Relaxed structures from a DFT study of Ta(NMe2)5 adsorbed on TiN(111), with a full layer of O in the places of the next N, and H on one O in three

They can include metastable forms and reference structures, such as a clean host or a free molecule. Learned potentials proposed many of the starting structures, and made any amorphous part.

A slab (C10H37N68O42TaTi84), relaxed in r2SCAN+rVV10 with the first 84 atoms held:
242
Lattice="13.6884 0 0 -6.8442 11.8545 0 0 0 34" pbc="T T F"
O 4.563 0 5
O 1.629 0.565 5
O 12.385 1.129 5
O 9.452 1.694 5
O 6.518 2.258 5
O 3.585 2.822 5
O 0.652 3.387 5
O -2.281 3.951 5
O 8.474 4.516 5
O 5.541 5.08 5
O 2.607 5.645 5
O -0.326 6.21 5
O -3.259 6.774 5
O 7.496 7.338 5
O 4.563 7.903 5
O 1.63 8.467 5
O -1.304 9.032 5
O -4.237 9.597 5
O 6.518 10.161 5
O 3.585 10.726 5
O 0.652 11.29 5
Ti 9.126 0 5.95
Ti 6.192 0.565 5.95
Ti 3.259 1.129 5.95
Ti 0.326 1.694 5.95
Ti 11.081 2.258 5.95
Ti 8.148 2.822 5.95
Ti 5.215 3.387 5.95
Ti 2.281 3.951 5.95
Ti -0.652 4.516 5.95
Ti 10.103 5.08 5.95
Ti 7.17 5.645 5.95
Ti 4.237 6.21 5.95
Ti 1.304 6.774 5.95
Ti -1.63 7.338 5.95
Ti -4.563 7.903 5.95
Ti 6.192 8.467 5.95
Ti 3.259 9.032 5.95
Ti 0.326 9.597 5.95
Ti -2.607 10.161 5.95
Ti -5.541 10.726 5.95
Ti 5.215 11.29 5.95
N 0 0 7.17
N 10.755 0.565 7.17
N 7.822 1.129 7.17
N 4.889 1.694 7.17
N 1.956 2.258 7.17
N -0.978 2.822 7.17
N 9.777 3.387 7.17
N 6.844 3.951 7.17
N 3.911 4.516 7.17
N 0.978 5.08 7.17
N -1.956 5.645 7.17
N 8.8 6.21 7.17
N 5.867 6.774 7.17
N 2.933 7.338 7.17
N 0 7.903 7.17
N -2.933 8.467 7.17
N 7.822 9.032 7.17
N 4.889 9.597 7.17
N 1.956 10.161 7.17
N -0.978 10.726 7.17
N -3.911 11.29 7.17
Ti 4.563 0 8.389
Ti 1.629 0.565 8.389
Ti 12.385 1.129 8.389
Ti 9.452 1.694 8.389
Ti 6.518 2.258 8.389
Ti 3.585 2.822 8.389
Ti 0.652 3.387 8.389
Ti -2.281 3.951 8.389
Ti 8.474 4.516 8.389
Ti 5.541 5.08 8.389
Ti 2.607 5.645 8.389
Ti -0.326 6.21 8.389
Ti -3.259 6.774 8.389
Ti 7.496 7.338 8.389
Ti 4.563 7.903 8.389
Ti 1.63 8.467 8.389
Ti -1.304 9.032 8.389
Ti -4.237 9.597 8.389
Ti 6.518 10.161 8.389
Ti 3.585 10.726 8.389
Ti 0.652 11.29 8.389
N 9.125 0.002 9.613
N 6.201 0.564 9.614
N 3.26 1.125 9.613
N 0.324 1.696 9.613
N 11.088 2.258 9.614
N 8.151 2.821 9.611
N 5.216 3.385 9.611
N 2.288 3.951 9.613
N -0.65 4.512 9.614
N 10.102 5.082 9.614
N 7.174 5.644 9.611
N 4.24 6.203 9.613
N 1.304 6.775 9.61
N -1.624 7.338 9.611
N -4.561 7.898 9.613
N 6.192 8.469 9.613
N 3.266 9.032 9.614
N 0.328 9.594 9.61
N -2.608 10.162 9.614
N -5.534 10.726 9.613
N 5.217 11.286 9.612
Ti 10.759 0.562 10.836
Ti 7.83 1.135 10.847
Ti 4.894 1.688 10.835
Ti 1.957 2.256 10.837
Ti 9.785 3.384 10.838
Ti 6.848 3.949 10.836
Ti 3.921 4.509 10.846
Ti 0.989 5.074 10.831
Ti -1.957 5.642 10.831
Ti 8.796 6.207 10.847
Ti 5.873 6.772 10.838
Ti 2.944 7.332 10.83
Ti -2.932 8.461 10.832
Ti 7.828 9.031 10.835
Ti 1.962 10.164 10.83
Ti -0.971 10.728 10.833
Ti -6.838 11.853 10.833
Ti -0.973 2.824 10.858
Ti 0.005 7.902 10.851
Ti 4.892 9.596 10.855
Ti -3.905 11.288 10.855
N 1.643 0.554 12.07
N 12.391 1.142 12.07
N 9.441 1.686 12.068
N 6.533 2.242 12.066
N 3.589 2.835 12.067
N 0.644 3.382 12.069
N -2.27 3.942 12.07
N 8.482 4.528 12.068
N 5.53 5.075 12.065
N 2.611 5.642 12.07
N -0.322 6.215 12.056
N -3.254 6.772 12.072
N 7.514 7.326 12.068
N 4.569 7.912 12.067
N 1.627 8.464 12.055
N -1.294 9.024 12.057
N -4.232 9.606 12.068
N 6.511 10.156 12.067
N 3.599 10.716 12.066
N 0.656 11.285 12.072
N -2.29 11.848 12.067
Ti 6.118 0.528 13.246
Ti 3.281 1.211 13.249
Ti 0.394 1.639 13.248
Ti 8.166 2.902 13.247
Ti 5.282 3.331 13.238
Ti 2.2 3.931 13.248
Ti -0.633 4.597 13.243
Ti 10.175 5.033 13.245
Ti 7.092 5.616 13.248
Ti 4.249 6.286 13.242
Ti -4.539 7.979 13.246
Ti 6.26 8.408 13.241
Ti 3.184 9.003 13.242
Ti -2.542 10.104 13.241
Ti 5.232 11.374 13.245
Ti 2.342 11.794 13.241
Ti 11 2.231 13.251
Ti 1.315 6.767 13.271
Ti -1.637 7.337 13.282
Ti 0.327 9.6 13.282
Ti -5.62 10.695 13.251
O 10.757 0.556 14.28
O 4.899 1.687 14.275
O 1.962 2.261 14.277
O 9.784 3.389 14.276
O 6.849 3.947 14.275
O 0.984 5.087 14.282
O -1.95 5.651 14.283
O 5.866 6.772 14.28
O 2.935 7.339 14.283
O 0.015 7.895 14.301
O -2.926 8.461 14.276
O 7.83 9.027 14.276
O 1.965 10.151 14.279
O -0.971 10.716 14.274
O -6.838 11.852 14.278
O 7.827 1.125 14.381
O -0.974 2.82 14.382
O 3.921 4.503 14.373
O 8.802 6.205 14.382
O 4.903 9.6 14.369
O -3.906 11.287 14.38
H 7.827 1.153 15.342
H -0.977 2.794 15.343
H 3.96 4.455 15.332
H 8.779 6.191 15.343
H 4.957 9.609 15.329
H -3.917 11.293 15.341
H 0.052 7.578 16.002
H 2.307 6.222 16.16
H 0.985 10.353 16.204
H 4.248 7.901 16.332
H -1.369 5.747 16.513
H -2.249 7.696 16.547
H 3.408 10.739 16.528
H -0.569 11.019 16.718
H 0.325 5.385 16.817
H -1.363 9.195 16.782
H 2.208 4.66 17
H 3.727 5.574 16.973
C 2.632 5.674 17.046
N -0.2 7.435 17.011
C 0.465 10.834 17.035
C -0.513 5.985 17.148
C -1.481 8.182 17.151
H 0.93 11.822 17.191
C 4.373 8.253 17.362
H 5.283 8.861 17.414
C 3.472 10.475 17.591
N 3.223 9.048 17.823
H 4.478 10.725 17.944
H 4.519 7.383 17.998
H 2.757 11.081 18.139
H -0.745 5.754 18.189
H -1.789 8.202 18.199
N 2.287 6.357 18.28
Ta 1.494 8.247 18.335
N 0.54 10.052 18.258
H -1.281 10.802 19.023
H 3.859 5.413 19.328
C -0.218 10.718 19.295
H 2.312 4.572 19.408
C 2.771 5.571 19.398
H 0.146 11.745 19.448
H -0.367 7.07 19.965
H -0.148 10.186 20.243
H 2.565 6.062 20.347
N 1.372 8.214 20.268
C 0.232 7.482 20.785
H 3.025 9.355 20.822
C 2.2 8.818 21.287
H 0.548 6.638 21.411
H -0.423 8.131 21.38
H 1.619 9.522 21.896
H 2.61 8.055 21.96

A slab (C10H37N68O42TaTi84), relaxed in rev-vdW-DF2 with the first 84 atoms held:
242
Lattice="13.7076 0 0 -6.8538 11.8711 0 0 0 34.0476" pbc="T T F"
O 4.569 0 5.007
O 1.631 0.566 5.007
O 12.402 1.131 5.007
O 9.465 1.696 5.007
O 6.527 2.261 5.007
O 3.59 2.826 5.007
O 0.653 3.392 5.007
O -2.284 3.956 5.007
O 8.486 4.522 5.007
O 5.549 5.087 5.007
O 2.611 5.653 5.007
O -0.327 6.219 5.007
O -3.264 6.784 5.007
O 7.506 7.348 5.007
O 4.569 7.914 5.007
O 1.632 8.479 5.007
O -1.306 9.045 5.007
O -4.243 9.61 5.007
O 6.527 10.175 5.007
O 3.59 10.741 5.007
O 0.653 11.306 5.007
Ti 9.139 0 5.958
Ti 6.201 0.566 5.958
Ti 3.264 1.131 5.958
Ti 0.327 1.696 5.958
Ti 11.097 2.261 5.958
Ti 8.159 2.826 5.958
Ti 5.222 3.392 5.958
Ti 2.284 3.956 5.958
Ti -0.653 4.522 5.958
Ti 10.117 5.087 5.958
Ti 7.18 5.653 5.958
Ti 4.243 6.219 5.958
Ti 1.306 6.784 5.958
Ti -1.632 7.348 5.958
Ti -4.569 7.914 5.958
Ti 6.201 8.479 5.958
Ti 3.264 9.045 5.958
Ti 0.327 9.61 5.958
Ti -2.611 10.175 5.958
Ti -5.549 10.741 5.958
Ti 5.222 11.306 5.958
N 0 0 7.18
N 10.77 0.566 7.18
N 7.833 1.131 7.18
N 4.896 1.696 7.18
N 1.959 2.261 7.18
N -0.979 2.826 7.18
N 9.791 3.392 7.18
N 6.854 3.956 7.18
N 3.917 4.522 7.18
N 0.979 5.087 7.18
N -1.959 5.653 7.18
N 8.812 6.219 7.18
N 5.875 6.784 7.18
N 2.937 7.348 7.18
N 0 7.914 7.18
N -2.937 8.479 7.18
N 7.833 9.045 7.18
N 4.896 9.61 7.18
N 1.959 10.175 7.18
N -0.979 10.741 7.18
N -3.917 11.306 7.18
Ti 4.569 0 8.401
Ti 1.631 0.566 8.401
Ti 12.402 1.131 8.401
Ti 9.465 1.696 8.401
Ti 6.527 2.261 8.401
Ti 3.59 2.826 8.401
Ti 0.653 3.392 8.401
Ti -2.284 3.956 8.401
Ti 8.486 4.522 8.401
Ti 5.549 5.087 8.401
Ti 2.611 5.653 8.401
Ti -0.327 6.219 8.401
Ti -3.264 6.784 8.401
Ti 7.506 7.348 8.401
Ti 4.569 7.914 8.401
Ti 1.632 8.479 8.401
Ti -1.306 9.045 8.401
Ti -4.243 9.61 8.401
Ti 6.527 10.175 8.401
Ti 3.59 10.741 8.401
Ti 0.653 11.306 8.401
N 9.137 0.002 9.626
N 6.208 0.566 9.628
N 3.267 1.127 9.625
N 0.326 1.699 9.626
N 11.103 2.261 9.626
N 8.16 2.822 9.627
N 5.221 3.393 9.627
N 2.292 3.957 9.626
N -0.65 4.518 9.627
N 10.118 5.088 9.626
N 7.187 5.652 9.626
N 4.244 6.214 9.625
N 1.304 6.785 9.626
N -1.624 7.348 9.626
N -4.566 7.91 9.625
N 6.199 8.481 9.625
N 3.27 9.044 9.627
N 0.329 9.605 9.626
N -2.611 10.176 9.625
N -5.541 10.742 9.625
N 5.223 11.303 9.625
Ti 1.963 2.261 10.849
Ti 5.879 6.781 10.847
Ti 2.942 7.347 10.849
Ti -2.93 8.475 10.847
Ti 7.837 9.043 10.844
Ti -0.974 10.74 10.85
Ti -6.85 11.868 10.846
Ti 10.774 0.565 10.851
Ti 7.84 1.128 10.866
Ti 4.903 1.695 10.852
Ti -0.976 2.825 10.866
Ti 9.796 3.389 10.85
Ti 6.857 3.955 10.852
Ti 3.922 4.521 10.868
Ti 0.986 5.083 10.851
Ti -1.953 5.651 10.85
Ti 8.819 6.216 10.864
Ti 0.006 7.913 10.868
Ti 4.901 9.611 10.864
Ti 1.963 10.173 10.85
Ti -3.91 11.305 10.864
N 1.645 0.555 12.077
N 12.409 1.142 12.082
N 9.456 1.691 12.083
N 6.536 2.256 12.088
N 3.599 2.837 12.082
N 0.648 3.387 12.083
N -2.269 3.946 12.084
N 8.493 4.532 12.082
N 5.541 5.08 12.081
N 2.624 5.643 12.08
N -0.319 6.227 12.084
N -3.271 6.777 12.082
N 7.521 7.34 12.076
N 4.573 7.92 12.082
N 1.625 8.474 12.083
N -1.29 9.033 12.082
N -4.236 9.62 12.078
N 6.517 10.17 12.077
N 3.603 10.729 12.083
N 0.659 11.317 12.084
N -2.29 11.865 12.08
Ti 6.127 0.54 13.27
Ti 3.285 1.205 13.261
Ti 0.393 1.643 13.261
Ti 11.022 2.233 13.27
Ti 8.177 2.902 13.265
Ti 5.268 3.352 13.289
Ti 2.233 3.934 13.274
Ti -0.629 4.599 13.27
Ti 10.183 5.032 13.266
Ti 7.109 5.626 13.262
Ti 4.258 6.272 13.27
Ti 1.371 6.729 13.264
Ti -1.706 7.32 13.269
Ti -4.55 7.992 13.264
Ti 6.266 8.428 13.256
Ti 3.19 9.013 13.27
Ti 0.346 9.688 13.268
Ti -2.543 10.12 13.261
Ti -5.626 10.713 13.262
Ti 5.241 11.383 13.265
Ti 2.351 11.818 13.265
O 10.778 0.562 14.298
O 4.902 1.692 14.304
O 1.97 2.25 14.285
O 9.796 3.389 14.299
O 6.861 3.962 14.294
O 0.989 5.084 14.299
O -1.95 5.649 14.297
O 5.892 6.789 14.274
O 2.946 7.345 14.297
O -2.931 8.477 14.295
O 7.838 9.042 14.291
O 1.967 10.172 14.297
O -0.975 10.74 14.3
O -6.844 11.87 14.295
O 7.84 1.127 14.41
O -0.971 2.822 14.408
O 3.908 4.519 14.442
O 8.818 6.217 14.406
O 0.006 7.91 14.408
O 4.903 9.605 14.406
O -3.92 11.293 14.383
H 7.856 1.119 15.383
H -0.974 2.815 15.382
H 8.827 6.224 15.379
H 0.004 7.907 15.381
H 4.911 9.613 15.379
H -3.91 11.291 15.356
H 3.852 4.533 15.457
H 4.705 6.641 16.305
H 1.641 3.671 16.377
H 4.383 0.061 16.518
H 2.401 6.334 16.537
H 5.852 5.331 16.628
H 7.442 3.725 16.725
H 0.912 2.097 16.758
H 6.433 2.264 16.754
H 2.897 1.01 16.85
C 4.995 5.875 17.041
C 1.205 3.079 17.187
C 3.722 0.455 17.317
N 3.857 4.974 17.31
C 7.018 2.948 17.387
H 0.27 3.582 17.521
C 2.677 5.844 17.488
H 7.873 2.4 17.835
H 6.246 0.136 17.935
H 1.814 5.291 17.867
H -3.545 11.454 17.867
H 5.315 6.41 17.958
N 4.488 1.318 18.203
H 2.909 6.652 18.213
N 2.129 2.908 18.291
N 6.17 3.532 18.417
Ta 4.139 3.295 18.545
H 7.412 5.257 18.565
C 5.61 0.558 18.74
H 1.259 1.048 18.869
C 6.953 4.476 19.203
C 1.518 2.04 19.294
H -1.616 11.572 19.335
H 6.24 1.18 19.386
H 0.576 2.485 19.674
H 7.785 3.956 19.718
H 6.331 4.976 19.957
H 2.189 1.874 20.148
H 2.461 5.095 20.199
N 4.063 3.742 20.475
C 3.073 4.67 21.005
H 5.624 2.47 21.103
C 4.862 3.137 21.526
H 3.564 5.503 21.544
H 2.396 4.163 21.72
H 5.377 3.91 22.129
H 4.229 2.546 22.216

A slab (C10H37N68O42TaTi84), relaxed in vdW-DF2 with the first 84 atoms held:
242
Lattice="14.0279 0 0 -7.014 12.1485 0 0 0 34.8432" pbc="T T F"
O 4.676 0 5.124
O 1.669 0.579 5.124
O 12.692 1.157 5.124
O 9.686 1.736 5.124
O 6.68 2.314 5.124
O 3.674 2.892 5.124
O 0.668 3.471 5.124
O -2.338 4.049 5.124
O 8.684 4.628 5.124
O 5.678 5.206 5.124
O 2.672 5.785 5.124
O -0.334 6.364 5.124
O -3.34 6.942 5.124
O 7.682 7.52 5.124
O 4.676 8.099 5.124
O 1.67 8.677 5.124
O -1.336 9.256 5.124
O -4.342 9.835 5.124
O 6.68 10.413 5.124
O 3.674 10.992 5.124
O 0.668 11.57 5.124
Ti 9.352 0 6.098
Ti 6.346 0.579 6.098
Ti 3.34 1.157 6.098
Ti 0.334 1.736 6.098
Ti 11.356 2.314 6.098
Ti 8.35 2.892 6.098
Ti 5.344 3.471 6.098
Ti 2.338 4.049 6.098
Ti -0.668 4.628 6.098
Ti 10.354 5.206 6.098
Ti 7.348 5.785 6.098
Ti 4.342 6.364 6.098
Ti 1.336 6.942 6.098
Ti -1.67 7.52 6.098
Ti -4.676 8.099 6.098
Ti 6.346 8.677 6.098
Ti 3.34 9.256 6.098
Ti 0.334 9.835 6.098
Ti -2.672 10.413 6.098
Ti -5.678 10.992 6.098
Ti 5.344 11.57 6.098
N 0 0 7.348
N 11.022 0.579 7.348
N 8.016 1.157 7.348
N 5.01 1.736 7.348
N 2.005 2.314 7.348
N -1.002 2.892 7.348
N 10.02 3.471 7.348
N 7.014 4.049 7.348
N 4.008 4.628 7.348
N 1.002 5.206 7.348
N -2.004 5.785 7.348
N 9.018 6.364 7.348
N 6.013 6.942 7.348
N 3.006 7.52 7.348
N 0 8.099 7.348
N -3.006 8.677 7.348
N 8.016 9.256 7.348
N 5.01 9.835 7.348
N 2.005 10.413 7.348
N -1.002 10.992 7.348
N -4.008 11.57 7.348
Ti 4.676 0 8.597
Ti 1.669 0.579 8.597
Ti 12.692 1.157 8.597
Ti 9.686 1.736 8.597
Ti 6.68 2.314 8.597
Ti 3.674 2.892 8.597
Ti 0.668 3.471 8.597
Ti -2.338 4.049 8.597
Ti 8.684 4.628 8.597
Ti 5.678 5.206 8.597
Ti 2.672 5.785 8.597
Ti -0.334 6.364 8.597
Ti -3.34 6.942 8.597
Ti 7.682 7.52 8.597
Ti 4.676 8.099 8.597
Ti 1.67 8.677 8.597
Ti -1.336 9.256 8.597
Ti -4.342 9.835 8.597
Ti 6.68 10.413 8.597
Ti 3.674 10.992 8.597
Ti 0.668 11.57 8.597
N 3.342 1.152 9.849
N 5.342 3.473 9.85
N 2.345 4.05 9.85
N 7.356 5.785 9.85
N 4.344 6.359 9.849
N -4.674 8.094 9.85
N 6.344 8.68 9.849
N -2.673 10.415 9.85
N -5.671 10.992 9.849
N 5.345 11.566 9.85
N 9.35 0.002 9.851
N 6.353 0.579 9.851
N 0.332 1.738 9.85
N 11.363 2.314 9.85
N 8.351 2.887 9.851
N -0.666 4.623 9.85
N 10.353 5.208 9.85
N 1.334 6.944 9.85
N -1.662 7.521 9.851
N 3.347 9.257 9.851
N 0.336 9.829 9.85
Ti 11.025 0.578 11.097
Ti 8.022 1.154 11.127
Ti 5.017 1.734 11.096
Ti 2.008 2.313 11.094
Ti -0.999 2.891 11.127
Ti 10.025 3.468 11.096
Ti 7.017 4.048 11.097
Ti 4.013 4.627 11.126
Ti 1.007 5.203 11.095
Ti -1.999 5.783 11.097
Ti 9.024 6.362 11.126
Ti 6.016 6.94 11.093
Ti 3.01 7.519 11.095
Ti 0.005 8.098 11.129
Ti -2.999 8.674 11.094
Ti 8.02 9.254 11.092
Ti 5.015 9.835 11.127
Ti 2.009 10.411 11.096
Ti -0.997 10.99 11.096
Ti -4.002 11.569 11.126
Ti -7.01 12.145 11.093
N 1.681 0.569 12.36
N 12.697 1.165 12.365
N 9.679 1.73 12.366
N 6.689 2.307 12.367
N 3.682 2.901 12.363
N 0.662 3.466 12.363
N -2.326 4.04 12.367
N 8.691 4.636 12.364
N 5.671 5.2 12.363
N 2.683 5.776 12.362
N -0.328 6.371 12.366
N -3.346 6.936 12.365
N 7.694 7.512 12.361
N 4.68 8.106 12.364
N 1.664 8.673 12.366
N -1.323 9.246 12.365
N -4.336 9.842 12.362
N 6.672 10.408 12.363
N 3.685 10.982 12.366
N 0.674 11.579 12.367
N -2.343 12.143 12.363
Ti 6.26 0.548 13.583
Ti 3.361 1.244 13.575
Ti 0.409 1.674 13.575
Ti 11.27 2.283 13.586
Ti 8.37 2.981 13.579
Ti 5.409 3.414 13.591
Ti 2.262 4.018 13.578
Ti -0.644 4.717 13.584
Ti 10.428 5.143 13.58
Ti 7.262 5.755 13.577
Ti 4.362 6.441 13.576
Ti 1.411 6.879 13.578
Ti -1.757 7.488 13.584
Ti -4.655 8.189 13.579
Ti 6.42 8.616 13.575
Ti 3.252 9.221 13.585
Ti 0.354 9.925 13.582
Ti -2.597 10.35 13.577
Ti -5.767 10.959 13.579
Ti 5.364 11.66 13.58
Ti 2.412 12.087 13.581
O 11.029 0.576 14.608
O 5.017 1.734 14.609
O 2.014 2.306 14.595
O 10.024 3.469 14.608
O 7.019 4.051 14.598
O 1.012 5.203 14.607
O -1.997 5.781 14.607
O 6.025 6.942 14.594
O 3.012 7.517 14.606
O -3 8.675 14.605
O 8.021 9.253 14.603
O 2.011 10.41 14.607
O -0.998 10.991 14.608
O -7.006 12.147 14.605
O 8.02 1.156 14.728
O -0.994 2.889 14.725
O 4.002 4.626 14.741
O 9.022 6.36 14.722
O 0.006 8.095 14.723
O 5.016 9.829 14.723
O -4.01 11.559 14.706
H 8.026 1.151 15.699
H -0.989 2.882 15.696
H 3.951 4.643 15.721
H 9.025 6.36 15.693
H 0.009 8.092 15.694
H 5.022 9.832 15.693
H -4.004 11.557 15.676
H 4.408 6.897 16.71
H 4.473 0.317 16.866
H 1.713 3.912 16.851
H 1.005 2.317 17.114
H 6.589 2.803 17.123
H 7.46 4.333 17.199
H 5.69 5.782 17.18
H 2.116 6.416 17.184
H 2.975 1.16 17.304
C 4.808 6.304 17.538
C 1.253 3.274 17.6
C 3.852 0.658 17.707
C 7.107 3.483 17.8
H 0.302 3.741 17.911
N 3.777 5.359 18.048
H 6.463 0.541 18.114
H 8.001 2.98 18.203
C 2.505 6.121 18.169
H 5.113 7.009 18.326
H -3.486 11.914 18.267
N 4.633 1.565 18.57
H 1.745 5.544 18.687
H 2.682 7.044 18.74
N 2.141 3.068 18.753
N 6.21 3.925 18.88
C 5.86 0.854 18.982
Ta 4.164 3.542 19.039
H 1.276 1.17 19.243
H 7.279 5.76 19.155
H -1.419 12.088 19.532
H 6.479 1.475 19.625
C 1.484 2.147 19.705
C 6.919 4.896 19.734
H 0.52 2.56 20.038
H 7.802 4.428 20.197
H 6.268 5.266 20.526
H 2.108 1.979 20.582
H 2.547 5.272 20.947
N 4.067 3.794 21.036
H 5.559 2.37 21.523
C 3.134 4.729 21.688
C 4.863 3.044 22.02
H 2.439 4.191 22.348
H 3.679 5.461 22.3
H 4.214 2.446 22.675
H 5.442 3.727 22.658

A slab (C10H37N68O42TaTi84), relaxed in rev-vdW-DF2 with the first 84 atoms held:
242
Lattice="13.7076 0 0 -6.8538 11.8711 0 0 0 34.0476" pbc="T T F"
O 4.569 0 5.007
O 1.631 0.566 5.007
O 12.402 1.131 5.007
O 9.465 1.696 5.007
O 6.527 2.261 5.007
O 3.59 2.826 5.007
O 0.653 3.392 5.007
O -2.284 3.956 5.007
O 8.486 4.522 5.007
O 5.549 5.087 5.007
O 2.611 5.653 5.007
O -0.327 6.219 5.007
O -3.264 6.784 5.007
O 7.506 7.348 5.007
O 4.569 7.914 5.007
O 1.632 8.479 5.007
O -1.306 9.045 5.007
O -4.243 9.61 5.007
O 6.527 10.175 5.007
O 3.59 10.741 5.007
O 0.653 11.306 5.007
Ti 9.139 0 5.958
Ti 6.201 0.566 5.958
Ti 3.264 1.131 5.958
Ti 0.327 1.696 5.958
Ti 11.097 2.261 5.958
Ti 8.159 2.826 5.958
Ti 5.222 3.392 5.958
Ti 2.284 3.956 5.958
Ti -0.653 4.522 5.958
Ti 10.117 5.087 5.958
Ti 7.18 5.653 5.958
Ti 4.243 6.219 5.958
Ti 1.306 6.784 5.958
Ti -1.632 7.348 5.958
Ti -4.569 7.914 5.958
Ti 6.201 8.479 5.958
Ti 3.264 9.045 5.958
Ti 0.327 9.61 5.958
Ti -2.611 10.175 5.958
Ti -5.549 10.741 5.958
Ti 5.222 11.306 5.958
N 0 0 7.18
N 10.77 0.566 7.18
N 7.833 1.131 7.18
N 4.896 1.696 7.18
N 1.959 2.261 7.18
N -0.979 2.826 7.18
N 9.791 3.392 7.18
N 6.854 3.956 7.18
N 3.917 4.522 7.18
N 0.979 5.087 7.18
N -1.959 5.653 7.18
N 8.812 6.219 7.18
N 5.875 6.784 7.18
N 2.937 7.348 7.18
N 0 7.914 7.18
N -2.937 8.479 7.18
N 7.833 9.045 7.18
N 4.896 9.61 7.18
N 1.959 10.175 7.18
N -0.979 10.741 7.18
N -3.917 11.306 7.18
Ti 4.569 0 8.401
Ti 1.631 0.566 8.401
Ti 12.402 1.131 8.401
Ti 9.465 1.696 8.401
Ti 6.527 2.261 8.401
Ti 3.59 2.826 8.401
Ti 0.653 3.392 8.401
Ti -2.284 3.956 8.401
Ti 8.486 4.522 8.401
Ti 5.549 5.087 8.401
Ti 2.611 5.653 8.401
Ti -0.327 6.219 8.401
Ti -3.264 6.784 8.401
Ti 7.506 7.348 8.401
Ti 4.569 7.914 8.401
Ti 1.632 8.479 8.401
Ti -1.306 9.045 8.401
Ti -4.243 9.61 8.401
Ti 6.527 10.175 8.401
Ti 3.59 10.741 8.401
Ti 0.653 11.306 8.401
N 9.138 0.002 9.627
N 6.209 0.565 9.627
N 3.265 1.126 9.626
N 0.325 1.698 9.626
N 11.103 2.261 9.627
N 8.163 2.825 9.624
N 5.223 3.39 9.625
N 2.291 3.957 9.627
N -0.651 4.518 9.627
N 10.116 5.09 9.627
N 7.184 5.653 9.624
N 4.245 6.213 9.626
N 1.306 6.784 9.624
N -1.626 7.348 9.624
N -4.567 7.91 9.626
N 6.2 8.481 9.626
N 3.27 9.045 9.627
N 0.328 9.608 9.624
N -2.612 10.177 9.627
N -5.542 10.741 9.627
N 5.224 11.302 9.626
Ti 6.858 3.956 10.849
Ti 0.989 5.083 10.847
Ti -1.959 5.651 10.846
Ti 2.946 7.343 10.846
Ti -2.936 8.473 10.847
Ti 7.839 9.043 10.849
Ti 1.962 10.178 10.848
Ti -0.971 10.744 10.849
Ti -6.848 11.869 10.849
Ti 10.775 0.563 10.851
Ti 7.841 1.135 10.862
Ti 4.899 1.691 10.851
Ti 1.961 2.259 10.851
Ti -0.974 2.827 10.871
Ti 9.799 3.389 10.851
Ti 3.926 4.516 10.861
Ti 8.809 6.216 10.862
Ti 5.88 6.782 10.851
Ti 0.005 7.914 10.867
Ti 4.898 9.609 10.87
Ti -3.91 11.304 10.871
N 1.646 0.555 12.084
N 12.408 1.143 12.085
N 9.455 1.688 12.081
N 6.541 2.247 12.079
N 3.595 2.839 12.082
N 0.644 3.386 12.082
N -2.272 3.948 12.084
N 8.494 4.537 12.08
N 5.537 5.083 12.08
N 2.614 5.651 12.085
N -0.322 6.224 12.072
N -3.259 6.782 12.086
N 7.523 7.337 12.081
N 4.575 7.923 12.081
N 1.628 8.475 12.072
N -1.295 9.038 12.072
N -4.238 9.619 12.082
N 6.519 10.17 12.081
N 3.603 10.731 12.082
N 0.656 11.302 12.088
N -2.292 11.865 12.082
Ti 6.129 0.529 13.263
Ti 3.287 1.212 13.266
Ti 0.395 1.641 13.265
Ti 11.016 2.233 13.268
Ti 8.178 2.908 13.256
Ti 5.289 3.336 13.258
Ti 2.206 3.936 13.262
Ti -0.635 4.603 13.264
Ti 10.188 5.041 13.262
Ti 7.102 5.624 13.264
Ti 4.253 6.297 13.262
Ti 1.314 6.78 13.293
Ti -1.636 7.344 13.297
Ti -4.544 7.989 13.261
Ti 6.269 8.42 13.258
Ti 3.189 9.017 13.259
Ti 0.331 9.614 13.303
Ti -2.546 10.12 13.255
Ti -5.626 10.71 13.267
Ti 5.24 11.389 13.264
Ti 2.345 11.811 13.258
O 10.771 0.557 14.308
O 4.907 1.689 14.303
O 1.965 2.263 14.302
O 9.797 3.393 14.301
O 6.86 3.953 14.3
O 0.984 5.087 14.299
O -1.952 5.655 14.31
O 5.874 6.782 14.304
O 2.942 7.349 14.308
O 0.01 7.909 14.34
O -2.931 8.471 14.299
O 7.842 9.039 14.302
O 1.966 10.165 14.312
O -0.973 10.732 14.308
O -6.847 11.868 14.304
O 7.841 1.14 14.396
O -0.975 2.823 14.406
O 3.924 4.513 14.402
O 8.814 6.215 14.406
O 4.909 9.612 14.392
O -3.912 11.303 14.406
H 7.854 1.212 15.365
H -0.976 2.809 15.378
H 3.947 4.472 15.373
H 8.79 6.201 15.377
H 4.952 9.607 15.363
H -3.931 11.317 15.377
H -0.131 7.91 16.116
H 1.624 6.425 16.225
H 1.239 10.802 16.284
H 3.912 8.028 16.388
H -2.434 8.485 16.516
H -1.689 6.303 16.575
H -1.298 9.839 16.572
H -0.302 11.605 16.667
H 3.123 5.742 16.856
H 3.662 11.02 16.869
C 2.052 5.908 17.091
N -0.462 7.956 17.122
C -1.602 8.923 17.086
C 0.69 11.334 17.075
H 1.577 4.91 17.167
H 8.08 0.413 17.295
C -1.048 6.612 17.416
C 4.165 8.362 17.409
H 5.138 8.883 17.38
H -0.269 5.863 17.566
C 3.584 10.655 17.911
H 4.294 7.469 18.032
N 3.135 9.258 17.973
H -1.926 9.148 18.113
H -1.658 6.685 18.329
N 1.925 6.676 18.321
N 0.573 10.536 18.288
H 4.586 10.733 18.37
Ta 1.314 8.632 18.452
H 2.899 11.309 18.46
H -1.257 11.448 18.871
H 3.583 5.688 19.217
C -0.238 11.249 19.261
C 2.517 5.922 19.417
H 7.062 0.366 19.493
H 2.003 4.948 19.547
H -0.535 7.404 20.191
H -0.333 10.683 20.197
H 2.465 6.477 20.363
N 1.17 8.637 20.4
H 2.811 9.854 20.877
C 0.061 7.895 20.978
C 2.005 9.306 21.38
H -0.613 8.561 21.549
H 0.421 7.102 21.66
H 1.413 10.02 21.982
H 2.458 8.575 22.076
